Relaxed point defects in ScPt3 (R-3m)

Each is one defect in a periodic cell, named by the atoms that it adds and removes. Nearby atoms may have rearranged, and its site needn't be the most stable one. Unless it was free, the lattice is the bulk crystal's, which may come from another functional.

One Sc vacancy (Pt36Sc11), relaxed in r2SCAN:
47
Lattice="8.4488 4.8779 0 0 -9.7559 0 -2.8163 -1.626 -9.2119" pbc="T T T"
Pt -1.397 -7.319 -8.075
Pt 1.424 -7.325 -8.107
Pt 0.003 -4.887 -8.073
Pt 5.625 -4.89 -8.076
Pt -1.423 -2.439 -8.076
Pt 1.412 -2.428 -8.075
Pt 4.218 -2.432 -8.073
Pt 2.817 0.018 -8.107
Pt 4.209 2.43 -8.111
Sc 2.818 -4.881 -8.016
Sc 0 0 -8.017
Sc 5.63 0.003 -8.016
Pt -1.445 -8.934 -5.763
Pt 2.821 -6.542 -5.774
Pt -1.377 -4.045 -5.761
Pt 1.383 -4.046 -5.772
Pt 4.257 -4.048 -5.761
Pt -0.01 -1.662 -5.763
Pt 5.636 -1.657 -5.772
Pt 1.435 0.829 -5.781
Pt 4.194 0.836 -5.774
Sc 0.014 -6.512 -5.731
Sc 2.816 -1.61 -5.731
Sc 5.616 3.243 -5.739
Sc 2.811 -4.875 -3.487
Sc 0.003 0.002 -3.487
Sc 5.632 -0.006 -3.487
Pt 1.45 -7.329 -3.433
Pt 5.629 -4.903 -3.394
Pt -0.01 -4.836 -3.431
Pt 1.364 -2.451 -3.433
Pt 4.256 -2.468 -3.431
Pt 7.008 -2.472 -3.433
Pt 2.827 0.043 -3.433
Pt 4.24 2.448 -3.398
Pt 7.017 2.448 -3.394
Sc 0.001 -6.506 -1.189
Sc 2.815 -1.624 -1.189
Pt 2.858 -6.497 -1.129
Pt 1.414 -4.069 -1.132
Pt 4.237 -4.099 -1.129
Pt 7.025 -4.102 -1.133
Pt -0.04 -1.621 -1.133
Pt 5.632 -1.619 -1.132
Pt 1.402 0.809 -1.133
Pt 4.251 0.846 -1.129
Pt 7.017 0.841 -1.129
